Relaxed structures: P4/mmm TiAlN2(001) [rock salt (100)] on I4/mmm Ca4Bi2O(001)

5 cells of TiAlN2(001) on 2 of Ca4Bi2O(001), with [2-10] along [1-10]; the film is strained by +2.1% and +2.1% in the plane and −1.2% along its normal. The learned potential PET-MAD placed the film on the substrate, for up to three pairs of terminations. DFT then relaxed up to 6 Å on each side of the interface, with the rest of the substrate held and the rest of the film rigid, and the same atoms of each slab alone.

The interface (15 Al, 12 Bi, 24 Ca, 30 N, 6 O and 15 Ti atoms), relaxed in r2SCAN+rVV10:
102
Lattice="4.7218 4.7218 0 -4.7218 4.7218 0 0 0 48" pbc="T T F"
Ca -0.003 4.722 6.635
Ca 4.719 4.722 6.635
Bi 2.355 2.361 6.779
Bi 2.355 7.083 6.779
O -0.001 4.72 9.096
O 4.721 4.72 9.096
Ca 0 2.36 9.161
Ca -2.363 4.721 9.16
Ca 2.358 4.721 9.16
Ca -0.001 7.082 9.161
Bi -2.361 2.361 11.479
Bi 2.361 2.361 11.479
Ca 0 0 11.851
Ca 0 4.722 11.851
Ca -2.361 2.361 14.709
Ca 2.361 2.361 14.709
Bi 0 0 15.08
Bi 0 4.722 15.08
O -2.361 2.361 17.396
Ca 0 2.361 17.396
O 2.361 2.361 17.396
Ca -2.361 4.722 17.396
Ca 2.361 4.722 17.396
Ca 0 7.083 17.396
Bi 0 0 19.712
Bi 0 4.722 19.712
Ca -2.361 2.361 20.084
Ca 2.361 2.361 20.084
Ca 0 0 22.942
Ca 0 4.722 22.942
Bi -2.361 2.361 23.313
Bi 2.361 2.361 23.313
Ca 0.015 2.377 25.616
Ca -2.344 4.705 25.616
O 0 4.721 25.573
Ca 2.344 4.737 25.619
Ca -0.016 7.065 25.618
O 0 0 25.666
Bi -2.36 7.082 27.981
Bi 2.358 7.081 27.981
Ca -4.718 4.723 28.071
Ca -0.005 4.717 28.36
N -0.013 4.71 30.882
Ti 0.97 2.791 30.999
Ti -1.932 3.727 30.997
Ti 1.907 5.693 31
Ti -0.996 6.63 30.998
N -0.937 1.862 31.133
N 2.834 3.786 31.134
N -2.861 5.633 31.131
N 0.911 7.557 31.133
Ti 4.708 4.709 31.201
Al -0.014 4.71 33.017
Al -0.948 1.92 33.103
N 0.924 2.855 33.079
N -1.868 3.772 33.078
Al 2.777 3.775 33.104
N 4.709 4.71 33.143
Al -2.803 5.644 33.102
N 1.841 5.647 33.079
N -0.95 6.564 33.079
Al 0.922 7.5 33.103
N -0.96 1.876 35.158
Ti 0.928 2.837 35.152
Ti -1.886 3.769 35.152
N 2.821 3.763 35.158
N -0.013 4.71 35.174
Ti 4.709 4.71 35.164
N -2.847 5.656 35.159
Ti 1.859 5.651 35.152
Ti -0.955 6.582 35.151
N 0.933 7.544 35.158
Al -0.958 1.877 37.218
N 0.931 2.821 37.218
N -1.902 3.765 37.218
Al 2.82 3.765 37.218
Al -0.013 4.71 37.218
N 4.709 4.71 37.218
Al -2.846 5.654 37.218
N 1.875 5.654 37.218
N -0.958 6.598 37.218
Al 0.931 7.543 37.218
N -0.959 1.877 39.264
Ti 0.931 2.822 39.276
Ti -1.902 3.766 39.276
N 2.819 3.765 39.264
N -0.015 4.71 39.264
Ti 4.708 4.71 39.276
N -2.848 5.654 39.264
Ti 1.875 5.655 39.276
Ti -0.958 6.599 39.276
N 0.93 7.543 39.264
Al -0.956 1.879 41.311
Al 2.822 3.767 41.311
Al -0.011 4.712 41.311
Al -2.844 5.656 41.311
Al 0.933 7.545 41.311
N 0.924 2.823 41.397
N -1.909 3.767 41.397
N 4.702 4.712 41.397
N 1.869 5.656 41.397
N -0.964 6.6 41.397

The strained slab of P4/mmm TiAlN2(001) [rock salt (100)] alone (15 Al, 30 N and 15 Ti atoms), relaxed in r2SCAN+rVV10:
60
Lattice="4.7218 4.7218 0 -4.7218 4.7218 0 0 0 24" pbc="T T F"
N -0.958 1.874 6.817
Ti 0.931 2.818 6.848
Ti -1.903 3.762 6.848
N 2.82 3.763 6.817
N -0.014 4.707 6.817
Ti 4.708 4.708 6.848
N -2.847 5.652 6.817
Ti 1.875 5.651 6.848
Ti -0.958 6.596 6.848
N 0.931 7.54 6.817
N 0.931 2.819 8.845
N -1.903 3.763 8.845
N 1.875 5.651 8.845
N -0.958 6.596 8.845
N -0.013 9.429 8.845
Al -0.957 1.874 8.854
Al 2.821 3.763 8.854
Al -0.013 4.707 8.854
Al -2.846 5.652 8.853
Al 0.931 7.54 8.853
N -0.958 1.874 10.91
Ti 0.931 2.818 10.914
Ti -1.902 3.763 10.914
N 2.82 3.763 10.91
N -0.013 4.707 10.91
N -2.846 5.651 10.91
Ti 1.876 5.651 10.914
Ti -0.958 6.596 10.914
N 0.931 7.54 10.91
Ti -0.013 9.428 10.914
Al -0.957 1.873 12.974
N 0.932 2.818 12.974
N -1.902 3.762 12.974
Al 2.82 3.762 12.974
Al -0.013 4.707 12.974
Al -2.846 5.651 12.974
N 1.876 5.651 12.974
N -0.957 6.595 12.974
Al 0.932 7.54 12.974
N -0.013 9.428 12.974
N -0.958 1.874 15.02
Ti 0.931 2.819 15.032
Ti -1.902 3.763 15.032
N 2.819 3.762 15.02
N -0.014 4.707 15.02
N -2.847 5.651 15.02
Ti 1.876 5.652 15.032
Ti -0.957 6.596 15.032
N 0.931 7.54 15.02
Ti -0.013 9.429 15.032
Al -0.955 1.876 17.067
Al 2.822 3.764 17.067
Al -0.011 4.709 17.067
Al -2.844 5.653 17.067
Al 0.934 7.542 17.067
N 0.925 2.82 17.153
N -1.908 3.764 17.153
N 4.703 4.708 17.153
N 1.87 5.653 17.153
N -0.964 6.597 17.153

The interface (15 Al, 12 Bi, 24 Ca, 30 N, 6 O and 15 Ti atoms), relaxed in r2SCAN+rVV10:
102
Lattice="4.7218 4.7218 0 -4.7218 4.7218 0 0 0 48" pbc="T T F"
Ca -0.003 4.722 6.707
Ca 4.719 4.722 6.707
Bi 2.355 2.361 6.851
Bi 2.355 7.083 6.851
Ca 0 2.36 9.234
Ca -2.363 4.721 9.232
O -0.001 4.72 9.169
Ca 2.358 4.721 9.232
O 4.721 4.72 9.169
Ca -0.001 7.082 9.234
Bi -2.361 2.361 11.552
Bi 2.361 2.361 11.552
Ca 0 0 11.923
Ca 0 4.722 11.923
Ca -2.361 2.361 14.781
Ca 2.361 2.361 14.781
Bi 0 0 15.152
Bi 0 4.722 15.152
O -2.361 2.361 17.468
Ca 0 2.361 17.468
O 2.361 2.361 17.468
Ca -2.361 4.722 17.468
Ca 2.361 4.722 17.468
Ca 0 7.083 17.468
Bi 0 0 19.785
Bi 0 4.722 19.785
Ca -2.361 2.361 20.156
Ca 2.361 2.361 20.156
Ca 0 0 23.014
Ca 0 4.722 23.014
Bi -2.361 2.361 23.385
Bi 2.361 2.361 23.385
O -4.701 4.724 25.65
O -0.02 4.716 25.646
Ca 0 7.081 25.621
Ca 0.001 2.359 25.726
Ca -2.36 4.72 25.668
Ca 2.361 4.72 25.676
Bi 2.362 2.433 27.987
Bi 2.36 7.005 27.988
Ca -0.106 4.914 28.403
Ca 0.105 9.246 28.397
N -0.458 5.516 30.922
Al 1.562 6.538 30.926
Al -1.518 7.572 30.928
N 0.484 8.595 30.928
N 1.392 1.875 31.127
N -1.357 2.784 31.127
N 2.377 4.694 31.062
Al -2.348 4.696 31.152
Al -0.431 0.974 31.266
Al 0.464 3.687 31.256
Ti 2.375 4.693 33.148
Ti -0.426 5.695 33.096
N 1.438 6.575 33.113
N -1.405 7.532 33.114
Ti 0.458 8.409 33.098
N -0.447 0.922 33.215
Ti 1.509 1.858 33.182
Ti -1.474 2.808 33.182
N 0.479 3.741 33.211
N -2.345 4.693 33.16
Al -0.454 0.901 35.211
N 1.448 1.854 35.243
N -1.415 2.81 35.243
Al 0.486 3.762 35.211
Al -2.344 4.692 35.215
N 2.377 4.692 35.234
N -0.45 5.65 35.212
Al 1.418 6.581 35.231
Al -1.386 7.525 35.232
N 0.483 8.456 35.213
N -0.456 0.915 37.295
Ti 1.433 1.859 37.295
Ti -1.4 2.803 37.295
N 0.489 3.748 37.295
N -2.345 4.692 37.295
Ti 2.377 4.692 37.295
Ti -0.456 5.636 37.295
N 1.433 6.581 37.295
N -1.4 7.525 37.295
Ti 0.489 8.47 37.295
Al -0.454 0.915 39.347
N 1.431 1.859 39.347
N -1.402 2.804 39.347
Al 0.491 3.748 39.347
Al -2.342 4.692 39.347
N 2.375 4.692 39.347
N -0.458 5.637 39.347
Al 1.435 6.581 39.347
Al -1.398 7.526 39.347
N 0.486 8.47 39.347
Ti 1.429 1.859 41.329
Ti -1.404 2.803 41.329
Ti 2.373 4.692 41.329
Ti -0.46 5.636 41.329
Ti 0.485 8.469 41.329
N -0.46 0.915 41.365
N 0.485 3.748 41.365
N -2.349 4.692 41.365
N 1.429 6.581 41.365
N -1.404 7.525 41.365

The strained slab of P4/mmm TiAlN2(001) [rock salt (100)] alone (15 Al, 30 N and 15 Ti atoms), relaxed in r2SCAN+rVV10:
60
Lattice="4.7218 4.7218 0 -4.7218 4.7218 0 0 0 24" pbc="T T F"
N 1.434 1.852 6.812
N -1.399 2.796 6.812
N 2.378 4.685 6.812
N -0.455 5.629 6.812
N 0.49 8.462 6.812
Al -0.453 0.908 6.926
Al 0.491 3.741 6.926
Al -2.342 4.685 6.926
Al 1.435 6.574 6.926
Al -1.398 7.518 6.926
N -0.454 0.907 8.946
Ti 1.435 1.852 8.939
Ti -1.398 2.796 8.939
N 0.491 3.74 8.946
N -2.342 4.685 8.946
Ti 2.38 4.685 8.939
Ti -0.454 5.629 8.939
N 1.435 6.574 8.946
N -1.398 7.518 8.946
Ti 0.491 8.462 8.939
Al -0.453 0.907 11.009
N 1.435 1.852 11.016
N -1.398 2.796 11.016
Al 0.491 3.74 11.009
Al -2.342 4.684 11.009
N 2.38 4.685 11.016
N -0.453 5.629 11.016
Al 1.435 6.573 11.009
Al -1.398 7.518 11.009
N 0.491 8.462 11.016
N -0.453 0.907 13.08
Ti 1.436 1.851 13.08
Ti -1.398 2.796 13.08
N 0.491 3.74 13.08
N -2.342 4.684 13.08
Ti 2.38 4.684 13.08
Ti -0.453 5.629 13.08
N 1.436 6.573 13.08
N -1.398 7.517 13.08
Ti 0.491 8.462 13.08
Al -0.451 0.907 15.133
N 1.433 1.851 15.133
N -1.4 2.796 15.133
Al 0.493 3.74 15.133
Al -2.34 4.684 15.133
N 2.378 4.684 15.133
N -0.455 5.629 15.133
Al 1.438 6.573 15.133
Al -1.395 7.518 15.133
N 0.489 8.462 15.133
Ti 1.432 1.851 17.115
Ti -1.402 2.795 17.115
Ti 2.376 4.684 17.115
Ti -0.457 5.628 17.115
Ti 0.487 8.461 17.115
N -0.457 0.907 17.15
N 0.487 3.74 17.15
N -2.346 4.684 17.15
N 1.432 6.573 17.15
N -1.402 7.518 17.15
